Relaxed structures from a DFT study of interstitial H in amorphous Ga-Zn oxide (Ga:Zn = 1:5)

They can include metastable forms and reference structures, such as a clean host or a free molecule. Learned potentials proposed many of the starting structures, and made any amorphous part.

A periodic cell (Ga12HO78Zn60, charge -1), relaxed in r2SCAN:
151
Lattice="12.4306 0 0 0 12.4306 0 0 0 12.4306" pbc="T T T"
O 4.79 3.098 0.163
Zn 5.166 5.003 0.598
O 9.321 6.625 0.736
Ga 7.721 7.508 0.73
Zn 0.363 1.558 0.838
Zn 5.836 1.581 0.834
Zn 3.11 2.362 0.765
Zn 10.043 3.006 1.097
Zn 0.539 7.171 1.097
Ga 3.976 11.338 1.132
O 0.896 9.107 1.166
O 5.679 10.641 1.157
Zn 10.138 12.017 1.326
O 4.137 0.751 1.487
O 10.011 9.987 1.581
O 11.857 0.239 1.92
O 1.629 2.699 1.936
O 3.883 7.943 2.029
O 11.2 4.199 2.247
Zn 10.383 6.017 2.199
Zn 11.719 9.427 2.229
O 7.307 8.435 2.268
O 8.472 12.049 2.344
Zn 0.7 4.352 2.404
O 4.762 5.016 2.429
Zn 5.376 9.141 2.398
O 1.716 6.014 2.458
Zn 2.34 9.097 2.52
O 11.662 7.425 2.633
O 3.136 10.848 2.683
O 6.274 1.91 2.786
O 9.059 2.613 2.81
Zn 8.388 10.157 2.769
Ga 3.567 6.365 2.853
Ga 7.958 1.15 3.149
Zn 4.668 0.857 3.307
Zn 5.585 3.645 3.474
O 9.129 6.032 3.737
Ga 12.263 12.405 3.679
Zn 2.033 2.343 3.866
Zn 8.621 4.152 3.944
Zn 0.557 6.967 3.948
Zn 7.973 7.543 3.864
Zn 11.104 2.916 4.008
O 12.042 10.541 3.954
O 5.364 9.692 4.246
O 1.474 0.564 4.28
O 1.812 8.356 4.347
O 3.874 2.993 4.449
O 0.602 3.625 4.362
Zn 3.849 10.816 4.55
O 11.025 1.021 4.593
O 8.795 9.253 4.637
O 4.014 6.479 4.661
O 7.862 0.541 4.928
O 6.907 4.039 4.863
Zn 10.536 9.772 4.86
O 4.813 0.186 5.035
Zn 5.185 8.108 5.21
O 10.123 4.006 5.346
Zn 10.258 5.951 5.349
Zn 3.918 4.706 5.465
O 6.936 7.26 5.504
Zn 0.969 9.665 5.505
O 12.22 6.234 5.609
Zn 9.615 0.634 5.786
Ga 0.653 4.568 5.933
Ga 6.42 0.191 5.997
Zn 2.648 7.238 6.04
O 2.537 10.776 6.001
Zn 1.778 0.159 6.145
Zn 4.387 2.01 6.061
Zn 6.526 5.526 6.129
O 2.299 5.219 6.41
Zn 7.674 3.128 6.518
Zn 8.334 8.182 6.521
O 11.595 9.52 6.456
O 6.159 1.887 6.877
O 9.844 7.04 6.916
O 4.301 8.148 6.925
O 2.83 1.567 7.002
O 9.199 2.074 7.041
Zn 10.512 3.468 7.23
O 4.939 4.789 7.227
Zn 11.802 7.678 7.155
O 1.522 8.345 7.246
O 0.314 0.031 7.439
O 0.062 3.595 7.376
Zn 11.425 11.184 7.365
O 6.425 11.446 7.357
O 7.815 4.873 7.537
Zn 3.112 9.666 7.487
O 9.585 11.729 7.456
Zn 8.064 10.696 7.939
Zn 3.195 4.785 8.189
O 7.616 8.875 8.226
Zn 5.561 8.372 8.348
Zn 0.196 1.698 8.391
Zn 9.383 5.777 8.401
Zn 9.446 0.979 8.609
H 1.509 12.008 8.698
Ga 3.166 1.293 8.768
Zn 6.269 1.896 8.845
Zn 6.294 5.094 8.757
O 10.524 4.334 9.006
Zn 0.056 4.968 8.963
O 11.982 6.971 8.986
O 4.304 9.871 9.049
Zn 1.473 7.69 9.087
Zn 5.426 11.475 9.098
O 1.989 5.821 9.219
O 2.349 12.049 9.212
O 4.8 0.819 9.398
O 3.148 3.132 9.467
O 6.194 6.896 9.488
O 11.011 1.453 9.561
O 7.926 1.233 9.727
O 6.264 3.571 9.96
Zn 7.875 7.955 9.973
O 9.386 6.688 10.212
Ga 1.395 2.577 10.267
O 6.845 11.098 10.437
O 1.829 8.927 10.499
Zn 10.875 3.22 10.674
Ga 11.212 7.242 10.664
Zn 4.464 3.671 10.764
O 0.445 4.056 10.759
Ga 3.489 9.603 10.754
Zn 11.156 0.302 11.14
Zn 7.7 2.808 11.075
Zn 5.106 6.848 11.139
O 11.103 8.978 11.142
Zn 1.792 5.584 11.162
Zn 1.884 12.205 11.164
Ga 7.871 12.422 11.163
O 3.785 5.455 11.538
O 4.844 8.668 11.512
O 0.15 11.569 11.507
Zn 8.727 5.538 11.683
Zn 0.434 9.683 11.707
O 1.878 1.64 11.836
O 9.199 3.734 11.805
O 0.146 6.547 11.788
O 7.903 8.783 11.787
O 9.502 11.753 11.758
Zn 6.261 9.942 11.895
O 3.308 11.099 11.866
Zn 9.648 9.746 12.079
O 7.395 1.318 12.331
O 11.168 1.992 12.302
O 6.673 6.141 12.377

A periodic cell (Ga12HO78Zn60, charge -1), relaxed in HSE06:
151
Lattice="12.4306 0 0 0 12.4306 0 0 0 12.4306" pbc="T T T"
O 4.779 3.102 0.173
Zn 5.147 5.009 0.606
O 9.307 6.623 0.743
Ga 7.716 7.508 0.729
Zn 0.363 1.546 0.843
Zn 5.841 1.601 0.831
Zn 3.109 2.334 0.772
Zn 10.048 3.021 1.091
Zn 0.54 7.183 1.091
O 5.674 10.63 1.146
Ga 3.979 11.332 1.12
O 0.893 9.113 1.161
Zn 10.131 12.01 1.331
O 4.154 0.737 1.48
O 10.01 9.987 1.576
O 11.852 0.232 1.928
O 1.631 2.691 1.943
O 3.878 7.939 2.032
O 11.201 4.206 2.245
Zn 10.382 6.028 2.202
Zn 11.722 9.435 2.231
O 7.305 8.429 2.264
Zn 0.703 4.342 2.406
O 4.761 5.026 2.438
Zn 5.373 9.14 2.398
O 8.471 12.052 2.356
O 1.715 6.01 2.453
Zn 2.342 9.101 2.514
O 11.665 7.429 2.624
O 3.151 10.847 2.674
O 6.285 1.911 2.782
O 9.057 2.617 2.805
Zn 8.395 10.153 2.77
Ga 3.561 6.367 2.857
Ga 7.968 1.156 3.153
Zn 4.712 0.825 3.289
Zn 5.576 3.641 3.478
O 9.13 6.037 3.737
Ga 12.256 12.402 3.684
Zn 2.025 2.342 3.874
Zn 8.626 4.158 3.94
Zn 0.56 6.969 3.934
Zn 7.975 7.549 3.865
Zn 11.107 2.917 4.015
O 12.03 10.543 3.956
O 5.356 9.679 4.246
O 1.457 0.567 4.293
O 1.807 8.357 4.344
O 0.601 3.632 4.366
O 3.873 3.002 4.459
Zn 3.851 10.81 4.548
O 11.019 1.018 4.592
O 8.803 9.254 4.634
O 4.005 6.478 4.66
O 7.862 0.548 4.929
O 6.912 4.039 4.857
Zn 10.543 9.768 4.881
O 4.834 0.18 5.026
Zn 5.186 8.098 5.215
O 10.122 4.006 5.346
Zn 10.26 5.947 5.345
Zn 3.905 4.712 5.474
O 6.938 7.255 5.502
Zn 0.976 9.658 5.515
O 12.22 6.237 5.599
Zn 9.612 0.64 5.792
Ga 0.647 4.575 5.931
Ga 6.429 0.197 6.001
Zn 4.387 1.987 6.045
Zn 2.65 7.241 6.045
O 2.54 10.776 5.999
Zn 6.535 5.519 6.124
Zn 1.774 0.154 6.155
O 2.287 5.224 6.413
Zn 7.672 3.129 6.516
Zn 8.327 8.172 6.525
O 11.601 9.52 6.469
O 6.159 1.887 6.875
O 9.841 7.034 6.911
O 4.305 8.152 6.928
O 2.841 1.558 7.004
O 9.201 2.079 7.041
Zn 10.518 3.467 7.23
O 4.933 4.803 7.226
Zn 11.794 7.672 7.151
O 1.528 8.352 7.246
O 0.063 3.603 7.369
Zn 11.424 11.167 7.41
O 6.432 11.461 7.362
O 0.318 0.011 7.455
O 7.813 4.873 7.539
Zn 3.116 9.665 7.483
O 9.59 11.726 7.469
Zn 8.057 10.709 7.965
Zn 3.179 4.772 8.187
O 7.626 8.879 8.225
Zn 0.198 1.681 8.401
Zn 9.387 5.777 8.404
Zn 5.559 8.376 8.355
Zn 9.443 0.987 8.606
Zn 6.289 5.091 8.749
H 1.513 12.021 8.693
Ga 3.162 1.299 8.768
Zn 6.261 1.895 8.848
O 10.527 4.337 9
Zn 0.056 4.963 8.965
O 11.977 6.971 8.98
O 4.303 9.877 9.049
Zn 1.463 7.69 9.081
Zn 5.422 11.482 9.101
O 1.988 5.827 9.219
O 2.348 12.058 9.207
O 4.792 0.823 9.396
O 3.151 3.131 9.475
O 6.197 6.896 9.484
O 11.004 1.454 9.561
O 7.922 1.225 9.723
O 6.265 3.572 9.959
Zn 7.879 7.95 9.972
O 9.393 6.688 10.216
Ga 1.399 2.579 10.277
O 6.847 11.102 10.437
O 1.829 8.932 10.487
Zn 10.883 3.217 10.672
Ga 11.215 7.249 10.656
Ga 3.484 9.605 10.748
Zn 4.471 3.67 10.772
O 0.452 4.056 10.762
Zn 11.154 0.308 11.144
Zn 7.706 2.799 11.065
Zn 5.12 6.849 11.141
O 11.098 8.981 11.127
Zn 1.792 5.588 11.153
Zn 1.883 12.207 11.153
Ga 7.871 12.423 11.16
O 3.793 5.457 11.536
O 4.836 8.668 11.495
O 0.151 11.574 11.5
Zn 8.731 5.541 11.691
Zn 0.431 9.688 11.696
O 1.879 1.637 11.84
O 9.199 3.736 11.794
O 0.143 6.556 11.781
O 7.902 8.778 11.787
O 9.497 11.756 11.754
Zn 6.256 9.933 11.884
O 3.301 11.092 11.863
Zn 9.648 9.747 12.076
O 7.387 1.315 12.317
O 11.171 1.992 12.309
O 6.669 6.144 12.384
